Tetragonal BeAg2SiTe4 from first principles

This crystal was built from BeCu2SiTe4 (I-42m; itself a constructed crystal) by replacing Cu by Ag.

The geometry is from r2SCAN (VASP, 520 eV cutoff) under symmetry constraints. Single-point runs followed with the hybrid HSE06 (VASP). Values from PBEsol (GPAW) follow a separate relaxation.

Computing times, on virtual CPUs of a shared AMD EPYC server
Method | k-points | One run
r2SCAN (VASP) | 9×9×9 | not given
r2SCAN (GPAW) | 9×9×9 | 5.6 min on 8 CPUs
PBEsol (GPAW) | 9×9×9 | 2.1 min on 6 CPUs
mBEEF (VASP) | 9×9×9 | not given
HSE06 (VASP) | 8×8×8 | not given
SCAN0 (VASP) | 3×3×3 | not given
One run is the wall time to compute the 8-atom cell from scratch, at fixed geometry with those k-points, plus any analysis of its bands, orbitals and charges, which differs between methods. HSE06 (VASP) takes its exact exchange from every second k-point along each axis. Semilocal runs correct the energies, forces and stresses of SCAN0 (VASP) for a coarse k-mesh, and a single run's time leaves them out.

Spin-orbit coupling is left out of the properties listed below, though the crystal holds Te.

Band gap (eV): r2SCAN gives 0.41, HSE06 gives 0.84, PBEsol gives 0.04
Formation energy (eV/atom): r2SCAN gives −0.142, PBEsol gives −0.061
Volume per atom (Å³): r2SCAN gives 28.23, PBEsol gives 27.32
Harmonic-mean electron mass (m_e): r2SCAN gives 0.285
Harmonic-mean hole mass (m_e): r2SCAN gives 0.21

In r2SCAN the gap is indirect; the valence edge is mainly Te p and Ag d; the conduction edge is mainly Te p and Si s. SCAN0 typically makes a semiconductor's gap 0.7 eV too wide. The hybrid SCAN0 in the program VASP disagrees on the band gap, giving 1.69 eV.

At 0 K, the machine-learned potential MACE-MPA-0 finds no imaginary vibration in a supercell of 64 atoms.

data_BeAg2SiTe4
_symmetry_space_group_name_H-M 'I-42m'
_symmetry_Int_Tables_number 121
_cell_length_a 5.872
_cell_length_b 5.872
_cell_length_c 13.099
_cell_angle_alpha 90
_cell_angle_beta 90
_cell_angle_gamma 90
loop_
_atom_site_label
_atom_site_fract_x
_atom_site_fract_y
_atom_site_fract_z
Be1 0 0 0
Si1 0 0 0.5
Ag1 0 0.5 0.25
Te1 0.2537 0.2537 0.389

Be has 4 Te at 2.51 Å; Si has 4 Te at 2.56 Å; Ag has 4 Te at 2.76 Å.